Relaxed point defects in Co2AlGe2 (P-3m1)

Each is one defect in a periodic cell, named by the atoms that it adds and removes. Nearby atoms may have rearranged, and its site needn't be the most stable one. Unless it was free, the lattice is the bulk crystal's, which may come from another functional.

One Co vacancy (Al12Co23Ge24), relaxed in r2SCAN:
59
Lattice="8.0463 0 -4.7197 -4.0231 6.9683 -4.7197 4.0231 6.9683 4.7197" pbc="T T T"
Ge 4.023 9.291 -6.383
Ge 2.009 5.789 -6.337
Ge 6.034 5.801 -6.342
Co 4.021 4.649 -5.464
Co 2.026 8.14 -5.47
Co 6.018 8.138 -5.47
Al 6.066 3.463 -4.781
Al 2.018 3.479 -4.706
Al 0.017 6.962 -4.716
Al 4.029 6.967 -4.714
Al 8.043 6.986 -4.716
Al 2.007 10.448 -4.714
Al 6.033 10.458 -4.714
Co 4.063 2.325 -3.984
Co -2.033 5.84 -3.984
Co 2.017 5.809 -3.978
Co 6.052 5.778 -3.984
Co -0.033 9.291 -3.984
Co 4.023 9.291 -3.97
Co 8.041 9.295 -3.978
Co 6.051 12.804 -3.984
Ge 5.987 1.129 -3.1
Ge 0.004 4.622 -3.091
Ge 4.029 4.643 -3.104
Ge 8.042 4.703 -3.1
Ge -1.959 8.105 -3.1
Ge 2.017 8.136 -3.102
Ge 6.026 8.131 -3.102
Ge 4.026 11.606 -3.102
Ge 8.046 11.62 -3.104
Ge 4.018 2.326 -1.623
Ge 2.022 5.816 -1.624
Ge 6.021 5.818 -1.617
Ge 10.063 5.809 -1.623
Ge 0.017 9.297 -1.617
Ge 4.023 9.291 -1.603
Ge 8.033 9.295 -1.624
Ge 2.015 12.762 -1.624
Ge 0 2.323 -1.505
Co 8.048 4.628 -0.75
Co 2.014 1.165 -0.727
Co -0.004 4.646 -0.727
Co 4.027 4.645 -0.744
Co 2.007 8.129 -0.732
Co 6.037 8.127 -0.732
Co 10.06 8.126 -0.727
Co -0.002 11.61 -0.744
Co 4.025 11.618 -0.732
Al 1.978 3.467 -0.061
Al 4.015 6.965 0.013
Al 8.033 6.957 0.004
Al 2.013 10.461 0.013
Co 1.994 5.772 0.735
Co 6.034 5.801 0.741
Co 4.023 9.291 0.762
Ge 4.018 4.642 1.615
Ge 2.03 8.145 1.629
Ge 6.012 8.138 1.629
Al 4.025 7.006 4.658

One Al vacancy (Al11Co24Ge24), relaxed in r2SCAN:
59
Lattice="8.0463 0 -4.7197 -4.0231 6.9683 -4.7197 4.0231 6.9683 4.7197" pbc="T T T"
Ge 2.007 5.804 -6.339
Ge 6.039 5.804 -6.339
Ge 4.023 9.297 -6.339
Co 4.025 4.651 -5.464
Co 2.015 8.125 -5.464
Co 6.029 8.129 -5.464
Al 2.012 3.484 -4.72
Al 6.045 3.486 -4.714
Al -0.003 6.959 -4.714
Al 4.023 6.968 -4.702
Al 6.028 10.46 -4.714
Co 4.023 2.332 -3.976
Co 8.053 2.323 -3.973
Co -2.015 5.801 -3.973
Co 2.009 5.799 -3.978
Co 6.042 5.809 -3.978
Co 0.008 9.286 -3.976
Co 4.018 9.297 -3.978
Co 8.038 9.286 -3.976
Co 6.031 12.781 -3.973
Ge 6.093 1.131 -3.123
Ge -0.021 4.618 -3.096
Ge 4.026 4.637 -3.096
Ge 8.081 4.641 -3.096
Ge -2.067 8.094 -3.123
Ge 2.002 8.131 -3.096
Ge 6.041 8.137 -3.096
Ge 4.01 11.646 -3.096
Ge 8.043 11.68 -3.123
Ge 0.003 2.257 -1.596
Ge 4.036 2.291 -1.624
Ge 2.005 5.8 -1.623
Ge 6.044 5.805 -1.623
Ge 10.114 5.843 -1.596
Ge -0.034 9.296 -1.624
Ge 4.02 9.3 -1.623
Ge 8.067 9.319 -1.624
Ge 1.953 12.806 -1.596
Co 2.015 1.155 -0.747
Co 4.029 4.64 -0.741
Co 0.008 4.65 -0.744
Co 8.038 4.65 -0.744
Co 2.004 8.128 -0.741
Co 6.037 8.137 -0.741
Co 10.061 8.136 -0.747
Co -0.007 11.614 -0.747
Co 4.023 11.604 -0.744
Al 2.019 3.477 -0.006
Al 6.035 3.484 0
Al 0 6.968 0
Al 4.023 6.968 -0.017
Al 8.049 6.978 -0.006
Al 2.002 10.45 -0.006
Co 2.017 5.808 0.744
Co 6.031 5.811 0.744
Co 4.021 9.286 0.744
Ge 4.023 4.64 1.62
Ge 2.007 8.132 1.62
Ge 6.039 8.132 1.62

One Ge vacancy (Al12Co24Ge23, net moment 3.5 μB), relaxed in r2SCAN:
59
Lattice="8.0463 0 -4.7197 -4.0231 6.9683 -4.7197 4.0231 6.9683 4.7197" pbc="T T T"
Ge 1.983 5.819 -6.377
Ge 6.05 5.823 -6.382
Co 4.024 9.293 -6.418
Co 4.017 4.663 -5.508
Co 2.021 8.145 -5.469
Co 6.02 8.133 -5.469
Al 6.067 3.477 -4.822
Al 4.029 6.997 -4.81
Al 6.011 10.446 -4.81
Al 2.023 3.493 -4.735
Al -0.009 6.972 -4.695
Al 8.051 6.962 -4.695
Co 4.083 2.337 -4.012
Co 2.011 5.825 -4.017
Co 6.064 5.774 -4.016
Co -2.05 5.855 -4.012
Co -0.044 9.287 -4.016
Co 4.024 9.293 -3.96
Co 8.034 9.284 -4.017
Co 6.052 12.82 -4.016
Ge 6.175 1.242 -3.116
Ge 8.045 4.487 -3.116
Ge 0.003 4.623 -3.12
Ge 4.041 4.658 -3.143
Ge 2.022 8.144 -3.118
Ge 6.021 8.135 -3.118
Ge -2.149 8.214 -3.116
Ge 4.029 11.602 -3.118
Ge 8.03 11.626 -3.143
Ge 4.028 2.306 -1.663
Ge 2.027 5.818 -1.657
Ge 6.058 5.83 -1.657
Ge 10.039 5.815 -1.663
Ge 0.007 9.264 -1.657
Ge 8.032 9.302 -1.657
Ge 2.012 12.761 -1.657
Ge 4.024 9.293 -1.615
Ge 0.001 2.325 -1.535
Co 2.022 1.152 -0.768
Co 4.041 4.647 -0.789
Co 0.006 4.662 -0.768
Co 10.044 8.13 -0.768
Co -0.009 11.602 -0.789
Co 8.054 4.634 -0.75
Co 2.01 8.116 -0.75
Co 6.051 8.139 -0.75
Co 4.011 11.626 -0.75
Al 1.988 3.464 -0.102
Al 6.056 3.47 -0.091
Al 4.024 6.958 -0.015
Al 8.053 6.978 0.025
Al 2.001 10.461 -0.015
Co 1.993 5.752 0.708
Co 6.05 5.803 0.703
Co 4.024 9.293 0.736
Ge 4.024 4.629 1.577
Ge 2.033 8.146 1.6
Ge 6.013 8.143 1.6
Al 4.017 7.003 4.618
